Relaxed structures from a DFT study of anatase TiO2 with 1 Ga for Ti and 1 interstitial Li in 8 formula units; lowest arrangement found, stress-free

They can include metastable forms, forms that only their symmetry keeps from distorting, and reference structures, such as a clean host or a free molecule. Many lattices were held, and may come from another functional. Learned potentials proposed many of the starting structures, and made any amorphous part.

A crystal, started in the anatase structure (GaLiTi7O16), loosely relaxed in PBEsol with the lattice free:
{"group": "Cm", "cell": {"a": 7.633, "b": 7.587, "c": 9.466, "beta": 90.12}, "sites": [["Ga", "2a", 0.2479, 0.5, 0.7486], ["Li", "2a", 0.0001, 0, 0.958], ["O", "2a", 0.0012, 0.5, 0.7068], ["O", "2a", 0.0016, 0.5, 0.2909], ["O", "2a", 0.0027, 0, 0.2942], ["O", "2a", 0.0046, 0, 0.7154], ["O", "2a", 0.2505, 0.5, 0.9639], ["O", "2a", 0.2514, 0, 0.9649], ["O", "2a", 0.2519, 0, 0.5423], ["O", "2a", 0.2526, 0.5, 0.539], ["O", "4b", 0.0017, 0.2351, 0.0416], ["O", "4b", 0.0022, 0.2498, 0.4604], ["O", "4b", 0.2521, 0.251, 0.2117], ["O", "4b", 0.2535, 0.2467, 0.798], ["Ti", "2a", 0.0034, 0.5, 0.5021], ["Ti", "2a", 0.2588, 0, 0.7456], ["Ti", "2a", 0.4977, 0.5, 0.5078], ["Ti", "4b", 0.0026, 0.2491, 0.2563], ["Ti", "4b", 0.2511, 0.25, 0.0025]]}

A crystal, started in the anatase structure (GaLiTi7O16), loosely relaxed in PBEsol with the lattice free:
{"group": "Cm", "cell": {"a": 7.56, "b": 7.656, "c": 9.485, "beta": 90.08}, "sites": [["Ga", "2a", 0.2503, 0.5, 0.7467], ["Li", "2a", 0.4968, 0.5, 0.0353], ["O", "2a", 0.001, 0, 0.7024], ["O", "2a", 0.2349, 0, 0.9622], ["O", "2a", 0.2496, 0, 0.5385], ["O", "2a", 0.2496, 0.5, 0.5342], ["O", "2a", 0.2602, 0.5, 0.9613], ["O", "2a", 0.4976, 0, 0.2895], ["O", "2a", 0.4985, 0, 0.7052], ["O", "2a", 0.499, 0.5, 0.2815], ["O", "4b", 0.2484, 0.251, 0.207], ["O", "4b", 0.2497, 0.2462, 0.7932], ["O", "4b", 0.498, 0.2512, 0.0391], ["O", "4b", 0.4997, 0.2506, 0.456], ["Ti", "2a", 0.0023, 0.5, 0.5012], ["Ti", "2a", 0.2496, 0, 0.7443], ["Ti", "2a", 0.4974, 0.5, 0.4978], ["Ti", "4b", 0.2475, 0.2501, 0.9939], ["Ti", "4b", 0.4985, 0.2459, 0.2548]]}

A crystal, started in the anatase structure (GaLiTi7O16), relaxed in PBEsol with the lattice free:
{"group": "P222", "cell": {"a": 5.367, "b": 5.372, "c": 9.522}, "sites": [["Ga", "1c", 0, 0.5, 0], ["Li", "1e", 0.5, 0.5, 0], ["O", "2q", 0, 0, 0.2933], ["O", "2r", 0.5, 0, 0.2087], ["O", "2s", 0, 0.5, 0.2106], ["O", "2t", 0.5, 0.5, 0.292], ["O", "4u", 0.2498, 0.2503, 0.5403], ["O", "4u", 0.2593, 0.255, 0.9569], ["Ti", "1b", 0.5, 0, 0], ["Ti", "1d", 0, 0, 0.5], ["Ti", "1h", 0.5, 0.5, 0.5], ["Ti", "4u", 0.2466, 0.2501, 0.747]]}

A crystal, started in the anatase structure (GaLiTi7O16), relaxed in r2SCAN+rVV10 with the lattice free:
{"group": "P222", "cell": {"a": 5.371, "b": 5.38, "c": 9.477}, "sites": [["Ga", "1c", 0, 0.5, 0], ["Li", "1e", 0.5, 0.5, 0], ["O", "2q", 0, 0, 0.2923], ["O", "2r", 0.5, 0, 0.2092], ["O", "2s", 0, 0.5, 0.2108], ["O", "2t", 0.5, 0.5, 0.2908], ["O", "4u", 0.2498, 0.2503, 0.54], ["O", "4u", 0.2589, 0.2555, 0.9583], ["Ti", "1b", 0.5, 0, 0], ["Ti", "1d", 0, 0, 0.5], ["Ti", "1h", 0.5, 0.5, 0.5], ["Ti", "4u", 0.2462, 0.2503, 0.7476]]}

A crystal, started in the anatase structure (GaLiTi7O16), relaxed in LDA with the lattice free:
{"group": "P222", "cell": {"a": 5.324, "b": 5.329, "c": 9.433}, "sites": [["Ga", "1c", 0, 0.5, 0], ["Li", "1e", 0.5, 0.5, 0], ["O", "2q", 0, 0, 0.2928], ["O", "2r", 0.5, 0, 0.2089], ["O", "2s", 0, 0.5, 0.2109], ["O", "2t", 0.5, 0.5, 0.2914], ["O", "4u", 0.2498, 0.2503, 0.5399], ["O", "4u", 0.2592, 0.2556, 0.9575], ["Ti", "1b", 0.5, 0, 0], ["Ti", "1d", 0, 0, 0.5], ["Ti", "1h", 0.5, 0.5, 0.5], ["Ti", "4u", 0.2466, 0.2502, 0.7471]]}
